Relaxed surfaces of Si3P4 (P-43m)

Miller indices refer to the conventional cell with roughly a = 5.1 Å. A slab's termination, or an adsorbate's site, needn't be the most stable one. Unless it was free, the lattice is the bulk crystal's, which may come from another functional.

A (111) slab (16 P and 12 Si atoms), relaxed in r2SCAN with the first 14 atoms held:
28
Lattice="7.1877 0 0 3.5939 6.2248 0 0 0 23.456" pbc="T T F"
P 7.188 4.15 9.794
P 1.96 1.131 10.06
P 5.228 1.131 10.06
P 3.594 3.962 10.06
Si 7.188 2.075 10.727
Si 5.391 5.187 10.727
Si 8.985 5.187 10.727
P 3.594 2.075 12.729
P 7.188 1.887 12.994
P 5.228 5.281 12.994
P 9.147 5.281 12.994
Si 3.594 0 13.662
Si 1.797 3.112 13.662
Si 5.391 3.112 13.662
P 3.528 0.789 6.582
P 4.667 2.759 6.582
P 7.144 0.011 6.841
P 8.384 3.444 7.472
Si 5.386 1.029 7.835
Si 1.646 1.247 7.836
Si 3.327 4.156 7.838
Si 1.688 0.916 15.69
P 8.77 3.113 15.896
P 5.482 3.199 15.933
P 7.149 5.935 15.948
Si 5.349 1.01 16.065
P 3.509 6.037 16.415
Si 3.504 3.781 16.997

A (310) slab (28 P and 21 Si atoms), relaxed in r2SCAN with the first 20 atoms held:
49
Lattice="5.0825 0 0 0 16.0723 0 0 0 26.6506" pbc="T T F"
P 1.156 13.589 11.024
P 3.927 3.069 11.609
Si 2.541 7.233 11.682
Si 2.541 15.269 11.682
P 3.927 11.396 11.754
P 1.156 0.876 12.34
Si 0 4.822 12.485
P 1.156 8.767 12.631
P 3.927 14.32 13.216
Si 2.541 2.411 13.289
Si 2.541 10.447 13.289
P 3.927 6.574 13.362
P 1.156 12.127 13.947
Si 0 0 14.093
P 1.156 3.945 14.238
P 3.927 9.498 14.823
Si 2.541 5.625 14.896
Si 2.541 13.661 14.896
P 3.927 1.753 14.969
P 1.156 7.305 15.554
Si 3.004 14.883 7.254
P 0.919 15.552 7.601
P 3.786 12.952 8.253
P 1.72 2.822 8.502
Si 2.575 0.772 8.561
Si 3.125 9.673 8.751
P 1.09 10.529 9.102
Si 5.032 14.488 9.321
P 3.848 7.92 9.96
Si 2.544 12.088 10.005
P 3.938 0.184 10.249
Si 2.407 3.874 10.218
P 1.147 5.67 10.686
Si 5.07 9.628 10.877
Si 4.988 11.288 15.703
P 1.128 15.16 15.9
P 3.869 4.897 16.49
Si 2.515 8.894 16.487
Si 2.672 0.719 16.561
P 3.908 13.046 16.557
P 1.466 2.538 17.156
Si 5.071 6.595 17.328
P 0.823 10.127 17.511
P 4.243 8.61 18.063
Si 2.551 4.219 18.156
P 3.907 0.128 18.299
Si 4.829 2.053 18.348
P 0.822 5.404 19.145
P 4.328 3.836 19.625

A (100) slab (32 P and 24 Si atoms), relaxed in r2SCAN with the first 18 atoms held:
56
Lattice="7.1877 0 0 0 7.1877 0 0 0 34.05" pbc="T T F"
Si 1.797 1.797 14.484
Si 5.391 1.797 14.484
Si 1.797 5.391 14.484
Si 5.391 5.391 14.484
P 0 1.634 15.869
P 3.594 1.96 15.869
P 3.594 5.228 15.869
P 0 5.554 15.869
Si 3.594 0 17.025
Si 0 3.594 17.025
P 1.634 0 18.181
P 5.554 0 18.181
P 1.96 3.594 18.181
P 5.228 3.594 18.181
Si 1.797 1.797 19.566
Si 5.391 1.797 19.566
Si 1.797 5.391 19.566
Si 5.391 5.391 19.566
Si 3.594 0.812 7.071
P 2.46 3.581 7.989
P 4.728 3.581 7.989
P 1.71 7.161 7.991
P 5.478 7.161 7.992
Si 1.897 1.799 9.364
Si 5.291 1.798 9.364
Si 1.927 5.369 9.375
Si 5.26 5.369 9.375
P 0 1.708 10.642
P 0 5.434 10.598
P 3.594 1.904 10.847
P 3.594 5.265 10.88
Si 0 3.592 11.913
Si 3.594 0.002 12.013
P 1.617 0.001 13.106
P 5.57 0.001 13.105
P 1.955 3.593 13.089
P 5.232 3.593 13.089
P 0.001 1.617 20.944
P 0.001 5.57 20.945
P 3.593 1.955 20.961
P 3.593 5.232 20.961
Si 0.002 3.594 22.037
Si 3.592 0 22.137
P 1.904 3.594 23.203
P 5.265 3.594 23.17
P 1.708 0 23.408
P 5.434 0 23.452
Si 1.799 1.897 24.686
Si 5.369 1.927 24.675
Si 1.798 5.291 24.686
Si 5.369 5.26 24.675
P 7.161 1.71 26.059
P 3.581 2.46 26.061
P 3.581 4.728 26.061
P 7.161 5.478 26.058
Si 0.812 3.594 26.979
